Relaxed structures from a DFT study of an O vacancy holding one H in amorphous InGaZnO4 (cooled at 270 K/ps)

They can include metastable forms and reference structures, such as a clean host or a free molecule. Learned potentials proposed many of the starting structures, and made any amorphous part.

A periodic cell (Ga24HIn24O95Zn24, charge +1), relaxed in HSE06:
168
Lattice="13.0094 0 0 0 13.0094 0 0 0 13.0094" pbc="T T T"
O 6.825 10.133 0.024
Ga 3.802 0.717 0.103
O 7.381 2.549 0.084
O 8.858 7.86 0.245
Ga 8.208 11.334 0.368
O 3.41 2.457 0.558
O 3.182 5.664 0.643
Zn 4.218 8.794 0.567
O 12.845 10.088 0.739
In 5.259 5.667 0.782
O 11.752 3.002 0.907
O 11.598 12.574 0.857
O 7.333 5.369 1.099
O 8.35 13.001 1.144
Zn 10.663 7.32 1.18
O 5.537 7.64 1.385
In 7.361 8.743 1.525
In 10.889 10.68 1.728
O 4.124 12.804 1.657
In 12.557 1.15 1.858
O 0.868 6.981 1.949
In 7.275 3.448 2.137
Ga 10.857 4.111 2.054
O 10.065 5.731 2.066
Zn 0.381 8.857 2.138
O 8.65 10.412 2.065
O 1.103 12.346 2.069
O 3.73 9.443 2.214
O 5.095 4.17 2.286
O 1.194 2.247 2.397
Zn 2.615 6.165 2.441
O 9.424 3.001 2.534
In 3.216 3.086 2.496
O 11.257 8.659 2.466
In 2.914 11.272 2.538
H 0.486 11.75 2.52
Zn 7.769 0.277 2.973
O 6.562 1.776 3.008
Zn 8.632 6.063 3.241
Ga 4.805 8.417 3.41
In 4.992 0.509 3.485
O 12.125 4.418 3.466
O 6.568 8.888 3.457
O 1.31 9.994 3.469
O 2.048 4.544 3.56
Zn 0.196 6.24 3.633
O 4.129 6.686 3.646
O 11.405 11.5 3.565
O 11.881 1.653 3.841
Ga 0.528 3.257 3.752
Zn 7.447 10.563 3.799
O 7.393 4.815 3.949
O 6.439 12.145 3.87
Ga 10.071 2.065 3.999
Zn 5.449 5.152 3.966
O 9.214 0.494 4.234
O 3.644 1.934 4.184
O 9.032 7.717 4.252
Ga 10.829 8.287 4.261
O 3.524 12.082 4.312
O 11.734 6.735 4.757
Ga 2.111 9.003 4.846
Ga 10.104 12.007 4.763
O 1.494 7.287 4.919
O 3.98 9.16 4.992
Zn 10.906 5.048 5.189
O 8.842 10.737 5.159
In 12.879 11.084 5.166
Zn 1.922 12.907 5.186
O 11.875 9.307 5.342
O 1.021 2.579 5.413
O 9.837 3.269 5.361
Zn 3.104 6.159 5.403
O 4.595 4.544 5.577
Zn 12.6 0.926 5.714
Zn 8.091 4.148 5.706
In 3.106 3.138 5.778
Ga 8.268 7.304 5.911
In 4.256 11.115 6.031
O 1.516 10.112 6.201
O 11.226 12.422 6.188
O 9.211 5.769 6.282
O 6.501 6.933 6.284
Zn 12.781 7.752 6.32
O 2.066 4.867 6.639
O 6.152 10.311 6.581
Ga 7.994 10.4 6.736
O 3.085 12.752 6.723
O 11.723 4.583 6.929
O 6.923 3.462 7.067
O 4.017 6.782 7.129
Zn 10.468 2.95 7.201
In 0.484 3.623 7.225
In 5.178 8.476 7.16
O 8.409 8.648 7.196
In 5.68 5.175 7.292
O 12.276 1.932 7.464
O 11.321 7.664 7.597
O 3.697 9.966 7.718
O 2.717 2.291 7.781
Zn 10.187 12.643 7.803
O 1.142 7.824 7.895
Ga 1.713 9.584 8.02
In 10.558 5.861 8.1
O 8.681 11.461 8.05
O 9.62 1.463 8.196
Ga 2.579 0.479 8.27
In 2.39 6.25 8.309
O 12.952 10.347 8.494
In 7.788 2.354 8.597
O 9.411 4.096 8.714
O 4.308 4.626 8.921
Zn 11.819 8.815 8.943
In 7.794 7.88 9.024
O 1.308 4.436 9.103
O 6.91 5.819 9.098
Zn 11.461 1.621 9.248
Ga 2.962 3.443 9.194
O 1.067 0.199 9.327
O 6.817 0.609 9.321
O 5.759 8.292 9.275
Zn 3.92 10.845 9.49
O 3.766 12.85 9.486
Ga 12.897 11.801 9.559
O 11.217 12.686 9.63
O 9.376 6.769 9.659
O 2.281 9.835 9.835
In 7.74 11.714 9.823
O 11.864 5.754 9.919
Ga 8.379 4.92 9.994
O 3.199 6.778 10.21
Ga 5.331 0.179 10.294
In 5.196 6.113 10.322
O 7.263 3.357 10.376
O 8.075 9.568 10.381
O 5.706 11.29 10.366
O 12.114 2.931 10.542
Ga 0.052 4.532 10.489
O 2.716 2.633 10.782
O 11.146 8.58 10.798
Ga 2.608 8.387 10.921
Zn 1.609 1.05 11.077
Ga 10.761 6.616 11.097
In 6.113 9.273 11.224
O 12.632 11.243 11.318
O 9.216 5.35 11.66
Zn 9.471 9.141 11.668
O 8.388 12.492 11.651
O 5.202 1.214 11.817
Ga 6.139 2.919 11.773
O 6.522 7.006 11.759
O 4.131 9.024 11.782
In 10.772 12.382 11.779
O 5.04 4.443 11.919
O 10.166 1.397 12.004
O 1.215 8.123 12.032
Zn 12.635 9.207 11.96
O 0.94 4.795 12.054
Ga 11.758 2.323 12.227
In 2.858 4.049 12.344
O 2.49 12.73 12.293
O 0.111 1.064 12.377
Ga 8.483 1.135 12.73
Ga 8.022 6.278 12.672
O 11.67 6.747 12.703
O 9.94 10.681 12.756
Zn 0.63 6.507 12.981
In 0.629 11.986 12.995
